Relaxed crystal structures

SrGaGe2 (P-3m1), relaxed in r2SCAN:
{"group": "P-3m1", "cell": {"a": 4.208, "c": 12.541}, "sites": [["Sr", "2c", 0, 0, 0.2028], ["Ga", "2d", "1/3", "2/3", 0.42], ["Ge", "2d", "1/3", "2/3", 0.0389], ["Ge", "2d", "1/3", "2/3", 0.6345]]}

SrPtGe (Pnma), no spin, relaxed in r2SCAN:
{"group": "Pnma", "cell": {"a": 7.518, "b": 4.587, "c": 7.503}, "sites": [["Sr", "4c", -0.0093, 0.25, 0.6885], ["Ge", "4c", 0.3284, 0.25, 0.4185], ["Pt", "4c", 0.1901, 0.25, 0.0987]]}

SrLa4Ge3 (P-6c2), relaxed in r2SCAN:
{"group": "P-6c2", "cell": {"a": 9.043, "c": 7.054}, "sites": [["Sr", "2c", "1/3", "2/3", 0], ["La", "2e", "2/3", "1/3", 0], ["La", "6k", 0.2509, -0.0041, 0.25], ["Ge", "6k", 0.6169, 0.0099, 0.25]]}

SrY4Ge3 (P-6c2), relaxed in r2SCAN:
{"group": "P-6c2", "cell": {"a": 8.605, "c": 6.623}, "sites": [["Sr", "2c", "1/3", "2/3", 0], ["Y", "2e", "2/3", "1/3", 0], ["Y", "6k", 0.2447, 0.0015, 0.25], ["Ge", "6k", 0.6166, 0.0137, 0.25]]}

SrPd2Ge (R-3m), relaxed in r2SCAN:
{"group": "R-3m", "cell": {"a": 5.728, "c": 24.733}, "sites": [["Sr", "3a", 0, 0, 0], ["Sr", "6c", 0, 0, 0.1416], ["Ge", "3b", 0, 0, 0.5], ["Ge", "6c", 0, 0, 0.3299], ["Pd", "18h", 0.4979, 0.5021, 0.0779]]}

SrIr2Ge (R-3m), relaxed in r2SCAN:
{"group": "R-3m", "cell": {"a": 5.683, "c": 23.718}, "sites": [["Sr", "3a", 0, 0, 0], ["Sr", "6c", 0, 0, 0.139], ["Ge", "3b", 0, 0, 0.5], ["Ge", "6c", 0, 0, 0.3339], ["Ir", "18h", 0.5017, 0.4983, 0.0787]]}

SrRh2Ge (R-3m), relaxed in r2SCAN:
{"group": "R-3m", "cell": {"a": 5.736, "c": 23.259}, "sites": [["Sr", "3a", 0, 0, 0], ["Sr", "6c", 0, 0, 0.1398], ["Ge", "3b", 0, 0, 0.5], ["Ge", "6c", 0, 0, 0.3319], ["Rh", "18h", 0.4978, 0.5022, 0.0781]]}

Sr5Rh8Ge5 (Amm2), no spin, relaxed in r2SCAN:
{"group": "Amm2", "cell": {"a": 12.314, "b": 5.736, "c": 9.759}, "sites": [["Sr", "2a", 0, 0, 0], ["Sr", "4c", 0.263, 0, 0.0082], ["Sr", "4c", 0.3684, 0, 0.3367], ["Ge", "2a", 0, 0, 0.3327], ["Ge", "2a", 0, 0, 0.6655], ["Ge", "4c", 0.3173, 0, 0.667], ["Ge", "2b", 0.5, 0, 0.9021], ["Rh", "4c", 0.1507, 0, 0.5014], ["Rh", "8f", 0.1496, 0.2544, 0.2523], ["Rh", "4e", 0.5, 0.233, 0.598]]}
